Relaxed structures from a DFT study of these cases:
- a 2-atom Ir cluster on α-cristobalite SiO2(101) with 2.4 OSiMe3 and 2.4 OH per nm²
- a single Ir adatom on α-cristobalite SiO2(101) with 2.4 OSiMe3 and 2.4 OH per nm²
- a 3-atom Ir cluster on α-cristobalite SiO2(101) with 2.4 OSiMe3 and 2.4 OH per nm²
- a 4-atom Ir cluster on α-cristobalite SiO2(101) with 2.4 OSiMe3 and 2.4 OH per nm²
- a 5-atom Ir cluster on α-cristobalite SiO2(101) with 2.4 OSiMe3 and 2.4 OH per nm²
- a 6-atom Ir cluster on α-cristobalite SiO2(101) with 2.4 OSiMe3 and 2.4 OH per nm²

They can include metastable forms and reference structures, such as a clean host or a free molecule. Learned potentials proposed many of the starting structures, and made any amorphous part.

A slab (C12H48Ir4O64Si36), relaxed in rev-vdW-DF2 with the first 40 atoms held:
164
Lattice="12.8567 0 0 -2.0524 12.6918 0 0 0 30.6" pbc="T T F"
H 7.08 2.814 2
H 3.353 5.987 2
H -0.375 9.16 2
H 8.755 12.333 2
H 1.73 0.184 2.474
H 10.859 3.357 2.474
H 7.132 6.53 2.474
H 3.405 9.703 2.474
O 5.86 1.102 3.332
O 2.133 4.275 3.332
O 11.262 7.448 3.332
O 7.535 10.621 3.332
Si 6.589 2.542 3.355
Si 2.862 5.715 3.355
Si -0.866 8.888 3.355
Si 8.264 12.061 3.355
Si 2.254 0.294 3.843
O 9.266 0.518 3.774
Si 11.383 3.467 3.843
O 5.539 3.691 3.774
Si 7.656 6.64 3.843
O 1.812 6.864 3.774
Si 3.929 9.813 3.843
O 10.942 10.037 3.774
O 0 2.816 3.898
O 9.129 5.989 3.898
O 5.402 9.162 3.898
O 1.675 12.335 3.898
Si 5.232 0.017 4.345
O 2.383 1.84 4.29
Si 1.505 3.19 4.345
O 11.512 5.013 4.29
Si 10.634 6.363 4.345
O 7.785 8.186 4.29
Si 6.907 9.536 4.345
O 4.058 11.358 4.29
O 7.806 2.577 4.414
O 4.078 5.75 4.414
O 0.351 8.923 4.414
O 9.48 12.096 4.414
Si 9.106 1.722 4.85
O 10.421 2.67 4.893
Si 5.382 4.888 4.873
O 6.691 5.847 4.889
Si 1.647 8.065 4.857
O 2.965 9.014 4.893
Si 10.778 11.231 4.872
O -0.766 12.191 4.893
O 5.241 0.652 5.844
O 1.532 3.807 5.861
O 10.682 6.965 5.855
O 6.951 10.16 5.857
O 8.857 1.123 6.33
O 1.385 7.477 6.346
O 5.218 4.297 6.381
O 10.568 10.626 6.367
O 5.875 8.18 7.206
O 2.038 11.419 7.242
Si 4.793 0.193 7.335
O 0.465 1.889 7.313
O 9.61 5.039 7.316
Si 6.491 9.678 7.341
Si 1.097 3.384 7.371
Si 10.231 6.542 7.359
O 11.088 0.535 7.664
O 3.606 6.901 7.652
Si 9.582 1.126 7.778
Si 2.114 7.518 7.794
O -0.139 10.031 7.836
O 7.372 3.753 7.906
Si 5.865 4.349 7.881
O 9.108 7.596 7.867
O 5.324 10.648 7.935
Si -1.639 10.655 7.862
O 3.711 1.238 7.951
O -0.025 4.407 7.962
O 6.091 0.188 8.301
Si 12.54 0.873 8.321
Si 5.07 7.245 8.27
Si 1.363 10.411 8.334
O 9.671 2.617 8.431
O 2.366 3.459 8.382
Si 8.896 4.059 8.411
O 11.507 6.64 8.363
O 2.232 9.033 8.393
O 7.716 9.745 8.405
O -1.522 12.181 8.431
O 5.893 5.866 8.477
O 8.715 0.152 8.731
O 1.263 6.608 8.826
Si 3.599 2.544 8.919
O 4.958 3.429 8.86
Si -0.11 5.737 8.899
Si 8.971 8.838 8.908
O 10.305 9.771 8.869
Si 5.283 11.991 8.855
O 4.947 7.97 9.735
O 12.425 1.47 9.838
O 9.023 4.809 9.842
H 4.444 8.803 9.76
O 1.412 11.04 9.843
H 6.864 1.747 9.854
H 11.939 2.304 9.958
H 1.007 11.913 9.982
O 3.354 2.049 10.442
O 8.754 8.281 10.404
O 5.118 11.65 10.428
O -0.303 5.33 10.459
H 8.781 4.369 10.704
H -0.102 8.437 10.681
C 6.606 1.612 10.911
H 9.838 0.182 10.984
H 5.523 1.444 10.99
H 11.042 8.053 10.974
H 6.649 2.695 11.338
H 3.897 5.045 11.309
C -0.811 8.009 11.41
H 0.86 3.532 11.543
H 5.93 6.945 11.482
H 6.084 9.788 11.509
H 7.408 5.886 11.607
Si 7.429 0.104 11.669
Si -0.254 6.285 11.835
H 2.173 6.769 11.793
H 7.593 10.681 11.775
C 9.272 0.445 11.891
Si 8.018 8.28 11.894
Si 3.177 2.705 11.983
H 5.241 4.087 12.001
H 9.695 1.533 12.085
C 4.148 4.312 12.091
C 6.851 6.815 12.066
C 7.009 9.809 12.095
H 0.875 1.877 12.182
Ir 8.216 2.597 12.315
C 1.342 2.87 12.275
H -0.786 8.656 12.3
H 10.49 5.34 12.47
C 1.459 6.429 12.56
H 7.623 12.605 12.762
H 3.49 11.794 12.902
H 3.579 0.476 13.039
Ir 7.205 4.756 13.047
H 1.834 5.497 12.995
H 3.988 4.784 13.073
C 11.503 5.354 13.075
H 11.979 4.364 13.21
H 6.574 6.813 13.154
H 9.905 9.165 13.233
H 6.756 9.94 13.158
C 4.529 12.052 13.153
C 3.861 1.518 13.25
H 4.954 1.586 13.337
H 1.143 3.247 13.29
H 9.919 7.377 13.265
C 9.277 8.262 13.269
H 1.44 7.193 13.354
H 5.035 11.128 13.459
Ir 9.569 4.258 13.644
H 6.586 0.059 14.001
H 11.475 5.932 14.017
H 3.44 1.78 14.235
H 8.731 8.264 14.227
Ir 7.731 2.998 14.688

A slab (C12H48Ir5O64Si36, net moment 3 μB), relaxed in r2SCAN+rVV10 with the first 40 atoms held:
165
Lattice="12.8567 0 0 -2.0524 12.6918 0 0 0 30.6" pbc="T T F"
H 7.08 2.814 2
H 3.353 5.987 2
H -0.375 9.16 2
H 8.755 12.333 2
H 1.73 0.184 2.474
H 10.859 3.357 2.474
H 7.132 6.53 2.474
H 3.405 9.703 2.474
O 5.86 1.102 3.332
O 2.133 4.275 3.332
O 11.262 7.448 3.332
O 7.535 10.621 3.332
Si 6.589 2.542 3.355
Si 2.862 5.715 3.355
Si -0.866 8.888 3.355
Si 8.264 12.061 3.355
Si 2.254 0.294 3.843
O 9.266 0.518 3.774
Si 11.383 3.467 3.843
O 5.539 3.691 3.774
Si 7.656 6.64 3.843
O 1.812 6.864 3.774
Si 3.929 9.813 3.843
O 10.942 10.037 3.774
O 0 2.816 3.898
O 9.129 5.989 3.898
O 5.402 9.162 3.898
O 1.675 12.335 3.898
Si 5.232 0.017 4.345
O 2.383 1.84 4.29
Si 1.505 3.19 4.345
O 11.512 5.013 4.29
Si 10.634 6.363 4.345
O 7.785 8.186 4.29
Si 6.907 9.536 4.345
O 4.058 11.358 4.29
O 7.806 2.577 4.414
O 4.078 5.75 4.414
O 0.351 8.923 4.414
O 9.48 12.096 4.414
Si 9.101 1.721 4.836
Si 5.377 4.894 4.844
Si 1.647 8.067 4.841
O 10.409 2.67 4.866
O 6.681 5.848 4.866
O 2.957 9.013 4.866
Si 10.779 11.232 4.85
O -0.778 12.192 4.868
O 5.271 0.649 5.829
O 1.557 3.806 5.841
O 10.685 7.005 5.833
O 6.93 10.166 5.842
O 8.864 1.119 6.308
O 5.183 4.312 6.335
O 1.408 7.483 6.324
O 10.613 10.581 6.326
O 9.53 5.167 7.248
Si 4.78 0.272 7.321
O 0.393 2.012 7.333
Si 1.086 3.466 7.348
Si 10.216 6.627 7.33
O 5.774 8.328 7.278
Si 6.454 9.793 7.339
O 2.053 11.499 7.261
O 11.043 0.579 7.683
O 3.578 6.923 7.699
Si 9.566 1.217 7.755
O 3.703 1.368 7.809
O 7.343 3.808 7.797
Si 5.841 4.392 7.807
O 0.021 4.575 7.831
Si 2.104 7.58 7.775
Si -1.603 10.719 7.804
O 9.126 7.699 7.858
O -0.118 10.105 7.905
O 5.378 10.858 7.903
O -1.544 12.269 8.229
O 6.045 0.339 8.323
Si 12.502 0.943 8.28
O 9.695 2.745 8.255
Si 8.856 4.116 8.277
O 5.917 5.921 8.35
Si 5.044 7.28 8.273
O 2.257 9.102 8.292
Si 1.402 10.486 8.35
O 2.337 3.517 8.372
O 11.453 6.676 8.366
O 7.707 9.831 8.359
O 8.654 0.379 8.78
Si 3.595 2.607 8.835
O 4.938 3.511 8.803
Si -0.118 5.816 8.849
O 1.198 6.757 8.822
O 10.306 9.863 8.838
Si 5.259 12.177 8.836
Si 8.947 8.942 8.875
O 12.365 1.577 9.774
O 8.929 4.679 9.797
O 4.978 7.869 9.786
O 1.553 11.207 9.773
H 4.502 8.695 9.918
H 8.328 5.391 10.038
O 3.401 2.082 10.342
H 11.677 1.11 10.384
O -0.288 5.305 10.363
O 8.712 8.428 10.378
O 5.07 11.772 10.385
H 0.991 11.017 10.555
H 7.494 2.16 10.69
H 6.64 6.146 10.869
H 5.789 1.817 10.995
H 3.392 5.125 11.017
H 10.813 7.83 10.984
H -0.318 8.291 11.012
Ir 10.741 11.047 11.025
H 6.27 9.908 11.107
H 0.708 3.38 11.239
C 6.793 1.736 11.415
H 4.902 4.361 11.513
C -1.119 7.743 11.547
Ir 0.779 0.542 11.63
Si 3.058 2.781 11.796
C 3.844 4.472 11.768
Si -0.508 6.008 11.842
C 7.208 6.382 11.773
Si 7.872 8.125 11.788
H 7.462 11.82 11.774
Si 5.186 12.661 11.776
H 7.973 5.623 11.949
C 1.218 2.853 12.045
C 6.46 9.314 11.999
Ir 9.171 12.523 12.015
H 1.809 6.786 12.134
H 9.466 0.973 12.19
H 10.193 4.896 12.175
H 5.544 8.769 12.235
H 6.848 2.354 12.316
Ir -0.445 10.129 12.376
C 6.983 12.652 12.419
H 0.443 2.012 12.457
H 6.496 6.3 12.6
H -1.284 8.178 12.557
H 3.109 11.649 12.592
H 3.783 4.979 12.733
H 3.991 0.736 12.775
C 11.12 4.954 12.751
C 1.079 6.283 12.775
H 6.675 9.992 12.826
H 11.493 3.932 12.859
H 1.079 3.426 12.972
C 4.104 11.819 13.026
Ir 0.364 12.199 12.986
C 3.789 1.766 13.188
H 1.548 5.393 13.185
C 8.978 8.303 13.272
H 9.529 9.249 13.263
H 4.515 10.847 13.303
H 9.684 7.481 13.387
H 6.989 12.445 13.493
H 4.757 2.107 13.558
H 0.864 6.961 13.608
H 10.896 5.339 13.748
H 3.988 12.411 13.937
H 3.103 1.716 14.043
H 8.333 8.304 14.157

A slab (C12H48Ir5O64Si36, net moment 3 μB), relaxed in r2SCAN+rVV10 with the first 40 atoms held:
165
Lattice="12.8567 0 0 -2.0524 12.6918 0 0 0 30.6" pbc="T T F"
H 7.08 2.814 2
H 3.353 5.987 2
H -0.375 9.16 2
H 8.755 12.333 2
H 1.73 0.184 2.474
H 10.859 3.357 2.474
H 7.132 6.53 2.474
H 3.405 9.703 2.474
O 5.86 1.102 3.332
O 2.133 4.275 3.332
O 11.262 7.448 3.332
O 7.535 10.621 3.332
Si 6.589 2.542 3.355
Si 2.862 5.715 3.355
Si -0.866 8.888 3.355
Si 8.264 12.061 3.355
Si 2.254 0.294 3.843
O 9.266 0.518 3.774
Si 11.383 3.467 3.843
O 5.539 3.691 3.774
Si 7.656 6.64 3.843
O 1.812 6.864 3.774
Si 3.929 9.813 3.843
O 10.942 10.037 3.774
O 0 2.816 3.898
O 9.129 5.989 3.898
O 5.402 9.162 3.898
O 1.675 12.335 3.898
Si 5.232 0.017 4.345
O 2.383 1.84 4.29
Si 1.505 3.19 4.345
O 11.512 5.013 4.29
Si 10.634 6.363 4.345
O 7.785 8.186 4.29
Si 6.907 9.536 4.345
O 4.058 11.358 4.29
O 7.806 2.577 4.414
O 4.078 5.75 4.414
O 0.351 8.923 4.414
O 9.48 12.096 4.414
Si 9.108 1.723 4.826
Si 1.649 8.073 4.825
O 10.407 2.679 4.866
Si 5.379 4.893 4.857
O 6.681 5.849 4.864
O 2.957 9.018 4.867
Si 10.777 11.232 4.855
O -0.777 12.191 4.865
O 5.294 0.605 5.848
O 10.655 6.997 5.839
O 6.911 10.197 5.821
O 1.507 3.784 5.859
O 8.909 1.086 6.285
O 1.403 7.482 6.296
O 10.582 10.61 6.331
O 5.214 4.333 6.365
O 9.37 5.225 7.238
O 5.662 8.408 7.238
Si 4.697 0.318 7.321
Si 10.093 6.668 7.317
Si 6.372 9.861 7.301
O 1.847 11.607 7.295
O 0.234 2.053 7.36
Si 0.986 3.482 7.364
O 3.691 1.521 7.682
Si 9.539 1.242 7.754
O -0.049 4.635 7.839
O 3.513 6.962 7.777
Si 2.057 7.652 7.751
O 9.017 7.769 7.798
Si -1.695 10.717 7.842
O 5.292 10.956 7.808
O 10.991 0.561 7.874
Si 5.776 4.473 7.88
O -0.217 10.067 7.935
O 7.262 3.851 8.006
O 9.681 2.792 8.167
O 2.229 9.19 8.214
Si 8.817 4.146 8.308
Si 4.99 7.378 8.291
O 7.596 9.906 8.343
Si 1.286 10.507 8.348
O -1.545 12.268 8.264
O 5.878 0.309 8.432
Si 12.495 0.936 8.371
O 2.21 3.516 8.421
O 5.855 6.019 8.358
O 11.295 6.67 8.403
O 8.508 0.498 8.736
Si 3.519 2.652 8.82
Si -0.207 5.9 8.826
O 1.066 6.892 8.76
Si 8.833 8.992 8.846
O 10.169 9.902 8.823
Si 5.176 12.211 8.826
O 4.799 3.644 8.859
O 8.996 4.706 9.825
O 4.939 8.048 9.773
H 4.595 8.944 9.839
O 12.516 1.515 9.879
O 1.439 11.031 9.868
O 3.348 1.943 10.247
H 8.183 12.19 10.222
H 9.798 4.446 10.286
O 8.45 8.483 10.315
O -0.282 5.511 10.399
H 0.701 11.464 10.361
O 5.17 11.74 10.375
H 2.936 6.234 10.528
H -0.019 0.88 10.569
H 7.05 5.799 10.727
H 8.937 1.915 11.036
H 2.525 4.592 11.002
H 1.517 8.434 11.033
H -0.303 8.325 11.064
H 7.918 10.655 11.107
H 10.41 6.48 11.155
C 7.923 11.747 11.184
H 7.206 1.865 11.348
C 2.465 5.636 11.308
Si 0.7 6.13 11.597
C 6.968 6.417 11.619
H 5.994 6.909 11.605
C 0.665 8.029 11.581
Si 6.164 12.303 11.593
C 8.173 1.474 11.678
H 1.083 2.932 11.739
Si 8.339 7.668 11.743
Ir 10.233 11.291 11.695
H 4.643 4.048 11.806
Si 3.318 1.916 11.888
H 2.679 12.603 11.908
C 9.959 6.8 12.094
Ir -0.487 10.004 12.141
H 8.554 12.143 12.061
H 3.051 5.754 12.222
Ir -0.522 12.494 12.235
C 1.564 2.268 12.461
C 4.524 3.214 12.497
H 7.008 5.759 12.493
C 3.979 0.31 12.595
H 0.756 1.466 12.611
H 5.506 2.751 12.624
H 10.813 7.358 12.603
H 8.345 1.823 12.699
H 9.779 5.939 12.742
H 0.711 8.335 12.656
H 1.288 12.104 12.847
H 5.268 10.499 13.037
H -0.402 4.516 13.111
Ir 10.207 9.12 13.054
H 7.265 9.51 13.108
C 0.08 5.488 13.232
C 5.534 11.55 13.169
C 7.933 8.672 13.291
H 1.594 2.742 13.445
H 4.229 3.614 13.471
H 4.635 12.075 13.501
H 4.439 0.561 13.555
H -0.63 6.163 13.71
H 0.919 5.359 13.921
H 7.441 7.973 13.979
H 6.273 11.619 13.97
H 8.725 9.117 14.061
Ir -1.613 11.112 14.059

A slab (C12H48Ir5O64Si36, net moment 1 μB), relaxed in r2SCAN+rVV10 with the first 40 atoms held:
165
Lattice="12.8567 0 0 -2.0524 12.6918 0 0 0 30.6" pbc="T T F"
H 7.08 2.814 2
H 3.353 5.987 2
H -0.375 9.16 2
H 8.755 12.333 2
H 1.73 0.184 2.474
H 10.859 3.357 2.474
H 7.132 6.53 2.474
H 3.405 9.703 2.474
O 5.86 1.102 3.332
O 2.133 4.275 3.332
O 11.262 7.448 3.332
O 7.535 10.621 3.332
Si 6.589 2.542 3.355
Si 2.862 5.715 3.355
Si -0.866 8.888 3.355
Si 8.264 12.061 3.355
Si 2.254 0.294 3.843
O 9.266 0.518 3.774
Si 11.383 3.467 3.843
O 5.539 3.691 3.774
Si 7.656 6.64 3.843
O 1.812 6.864 3.774
Si 3.929 9.813 3.843
O 10.942 10.037 3.774
O 0 2.816 3.898
O 9.129 5.989 3.898
O 5.402 9.162 3.898
O 1.675 12.335 3.898
Si 5.232 0.017 4.345
O 2.383 1.84 4.29
Si 1.505 3.19 4.345
O 11.512 5.013 4.29
Si 10.634 6.363 4.345
O 7.785 8.186 4.29
Si 6.907 9.536 4.345
O 4.058 11.358 4.29
O 7.806 2.577 4.414
O 4.078 5.75 4.414
O 0.351 8.923 4.414
O 9.48 12.096 4.414
Si 9.105 1.721 4.841
Si 5.376 4.893 4.848
Si 1.647 8.068 4.836
Si 10.778 11.232 4.847
O 10.407 2.676 4.865
O 6.68 5.848 4.865
O 2.957 9.014 4.866
O -0.777 12.188 4.869
O 5.248 0.649 5.832
O 1.542 3.845 5.825
O 10.696 6.996 5.827
O 6.938 10.162 5.845
O 8.911 1.111 6.318
O 5.179 4.314 6.341
O 1.404 7.481 6.314
O 10.6 10.581 6.327
O 0.32 2.053 7.231
Si 4.743 0.285 7.324
Si 1.037 3.494 7.321
O 9.442 5.255 7.31
Si 10.2 6.679 7.325
O 5.773 8.343 7.295
Si 6.442 9.812 7.341
O 2.004 11.514 7.259
O 3.58 6.936 7.687
O 11.049 0.593 7.804
Si 9.576 1.246 7.785
O 3.668 1.374 7.83
O 7.306 3.798 7.839
Si 5.806 4.39 7.828
O -0.022 4.601 7.832
Si 2.105 7.589 7.76
O 9.18 7.851 7.769
Si -1.603 10.763 7.789
O -0.151 10.087 7.928
O 5.367 10.893 7.874
O 9.686 2.791 8.235
O -1.485 12.315 8.174
O 6.009 0.342 8.327
Si 12.55 0.993 8.277
O 2.281 3.523 8.349
Si 8.817 4.144 8.312
Si 5.039 7.288 8.281
O 2.248 9.115 8.268
Si 1.378 10.487 8.347
O 5.897 5.923 8.363
O 11.437 6.723 8.359
O 7.668 9.868 8.398
O 8.619 0.427 8.79
Si 3.524 2.619 8.849
O 4.871 3.524 8.812
Si -0.138 5.854 8.839
O 1.196 6.769 8.801
Si 5.241 12.198 8.826
Si 8.921 8.984 8.882
O 10.24 10.01 8.887
O -0.229 1.686 9.724
O 8.89 4.655 9.848
O 4.954 7.881 9.792
O 1.525 11.174 9.788
H 4.548 8.747 9.902
H 8.382 5.435 10.088
O 8.703 8.3 10.311
O 3.277 2.107 10.355
O -0.317 5.42 10.376
O 5.054 11.763 10.371
H 12.43 1.128 10.501
H 0.868 11.04 10.526
H 7.236 2.107 10.564
H 0.05 8.477 10.703
H 5.517 1.795 10.804
Ir 10.346 11.154 10.775
H 11.148 8.156 10.857
H 3.673 5.072 11.087
H 6.642 6.157 11.09
H 6.525 10.097 11.247
C 6.495 1.723 11.272
C -0.74 8.06 11.343
H 0.77 3.725 11.35
H 5.072 4.143 11.605
H 2.133 6.859 11.733
Si 4.89 12.678 11.737
Si 3.008 2.797 11.837
C 4.031 4.366 11.843
Si -0.266 6.299 11.777
Si 7.968 8.143 11.807
C 7.294 6.407 11.932
H 9.224 0.896 11.978
H 5.593 8.783 11.972
C 6.541 9.321 12.012
Ir 8.661 12.298 11.976
H 6.519 2.382 12.144
C 1.215 3.116 12.135
H 8.054 5.633 12.054
Ir -0.656 10.395 12.109
H 0.677 2.166 12.171
H -0.761 8.522 12.393
H 2.732 11.672 12.354
H 10.391 5.478 12.504
C 1.434 6.508 12.497
C 8.591 0.211 12.627
Ir 0.394 12.532 12.712
H 4.007 4.879 12.807
H 6.661 6.366 12.824
C 3.72 11.747 12.833
Ir -1.945 12.389 12.815
C 11.396 5.473 12.931
H 7 11.903 12.9
H 1.849 5.614 12.953
H 6.618 9.803 12.99
H 4.082 10.723 12.962
H 1.078 3.604 13.103
H 11.685 4.428 13.062
H 4.708 1.516 13.219
H 10.016 7.723 13.166
C 9.182 8.423 13.18
H 9.581 9.442 13.166
C 3.655 1.78 13.294
H 1.379 7.284 13.267
H 8.468 0.74 13.575
H 3.596 12.186 13.824
H 3.115 0.926 13.932
H 11.361 5.946 13.914
H 3.573 2.51 14.113
H 8.653 8.28 14.129

A slab (C12H48Ir5O64Si36, net moment 3 μB), relaxed in r2SCAN+rVV10 with the first 40 atoms held:
165
Lattice="12.8567 0 0 -2.0524 12.6918 0 0 0 30.6" pbc="T T F"
H 7.08 2.814 2
H 3.353 5.987 2
H -0.375 9.16 2
H 8.755 12.333 2
H 1.73 0.184 2.474
H 10.859 3.357 2.474
H 7.132 6.53 2.474
H 3.405 9.703 2.474
O 5.86 1.102 3.332
O 2.133 4.275 3.332
O 11.262 7.448 3.332
O 7.535 10.621 3.332
Si 6.589 2.542 3.355
Si 2.862 5.715 3.355
Si -0.866 8.888 3.355
Si 8.264 12.061 3.355
Si 2.254 0.294 3.843
O 9.266 0.518 3.774
Si 11.383 3.467 3.843
O 5.539 3.691 3.774
Si 7.656 6.64 3.843
O 1.812 6.864 3.774
Si 3.929 9.813 3.843
O 10.942 10.037 3.774
O 0 2.816 3.898
O 9.129 5.989 3.898
O 5.402 9.162 3.898
O 1.675 12.335 3.898
Si 5.232 0.017 4.345
O 2.383 1.84 4.29
Si 1.505 3.19 4.345
O 11.512 5.013 4.29
Si 10.634 6.363 4.345
O 7.785 8.186 4.29
Si 6.907 9.536 4.345
O 4.058 11.358 4.29
O 7.806 2.577 4.414
O 4.078 5.75 4.414
O 0.351 8.923 4.414
O 9.48 12.096 4.414
Si 9.107 1.727 4.828
Si 5.373 4.892 4.842
Si 1.649 8.067 4.845
O 10.412 2.674 4.864
O 6.681 5.842 4.867
O 2.957 9.015 4.866
Si 10.777 11.233 4.862
O -0.773 12.185 4.865
O 1.559 3.814 5.829
O 10.703 6.988 5.841
O 5.279 0.602 5.852
O 6.891 10.15 5.855
O 8.898 1.135 6.303
O 5.143 4.288 6.318
O 1.431 7.486 6.332
O 10.573 10.651 6.36
O 9.557 5.052 7.14
O 0.548 1.835 7.24
O 5.796 8.231 7.24
Si 4.833 0.156 7.34
Si 1.145 3.336 7.31
Si 10.231 6.512 7.31
O 2.11 11.376 7.269
Si 6.46 9.704 7.352
O 11.117 0.635 7.671
Si 9.612 1.195 7.742
O 7.348 3.737 7.666
Si 5.844 4.305 7.77
O 3.578 6.911 7.763
Si 2.077 7.505 7.811
O -0.148 10.096 7.821
O 3.725 1.19 7.891
O 0.008 4.336 7.869
O 9.12 7.53 7.891
Si -1.661 10.659 7.859
O 5.391 10.712 8.037
Si 8.829 4.077 8.21
O 6.097 0.21 8.344
Si 12.585 0.908 8.29
O 9.662 2.702 8.333
O 2.422 3.407 8.285
Si 5.078 7.209 8.276
O 7.746 9.715 8.325
Si 1.355 10.41 8.337
O 5.905 5.821 8.35
O 11.447 6.479 8.37
O 2.154 9.004 8.421
O -1.606 12.163 8.463
O 8.746 0.245 8.691
Si 3.638 2.496 8.844
O 5.013 3.346 8.758
O 1.17 6.577 8.759
O 10.307 9.709 8.828
Si -0.124 5.618 8.851
Si 8.961 8.809 8.872
Si 5.333 12.096 8.892
O 8.812 4.762 9.683
H 8.492 5.668 9.743
O 12.541 1.605 9.757
H 12.371 2.552 9.82
O 5.132 7.823 9.78
O 1.393 11.059 9.822
H 4.657 8.642 9.949
H 2.555 4.894 10.014
H 1.005 11.931 9.951
O 3.367 2.018 10.34
O -0.278 5.045 10.343
O 8.618 8.25 10.346
H 4.29 4.997 10.357
O 5.258 11.887 10.489
C 3.297 5.267 10.717
H 10.558 0.122 10.803
H 7.246 2.15 10.79
H 9.008 2.195 10.778
H 3.227 6.356 10.781
H 6.188 9.828 11.206
H 8.114 11.156 11.243
C 8.141 1.855 11.345
H -0.242 7.952 11.257
H 6.344 6.304 11.532
C 7.974 12.199 11.531
Si 8.225 0.01 11.648
H 10.202 6.293 11.634
H 1.371 7.371 11.698
Si 7.926 8.154 11.849
Si -0.346 5.576 11.93
H 1.14 1.075 12.047
Si 3.3 2.309 11.979
H 7.888 5.543 12.022
C 0.313 7.323 11.964
H 10.252 4.591 12.079
C 6.433 9.234 12.085
H 5.291 0.911 12.236
H 11.904 2.402 12.239
C 7.244 6.409 12.167
H 8.129 2.402 12.292
C 10.678 5.57 12.301
H 5.557 8.625 12.329
H 2.53 0.039 12.422
H 5.73 2.619 12.463
H 8.468 12.346 12.497
C 2.084 1.027 12.589
Ir 2.883 4.511 12.572
C 4.972 1.864 12.668
H 10.196 8.171 12.909
H 6.598 9.923 12.912
H 0.204 7.752 12.963
H 9.386 9.732 12.996
C 9.234 8.652 13.074
H 4.67 11.496 13.225
C 12.102 2.726 13.266
Ir 4.958 5.686 13.302
H 10.444 5.834 13.334
H 6.987 6.447 13.252
C 5.45 12.254 13.316
Ir 0.697 4.161 13.411
H 1.89 1.126 13.658
H 11.181 3.16 13.671
H 7.062 0.435 13.798
H 4.903 1.748 13.752
H 12.389 1.858 13.868
H 6.217 11.863 13.988
H 8.913 8.44 14.097
Ir 3.509 5.02 14.967
Ir 1.306 5.507 15.307
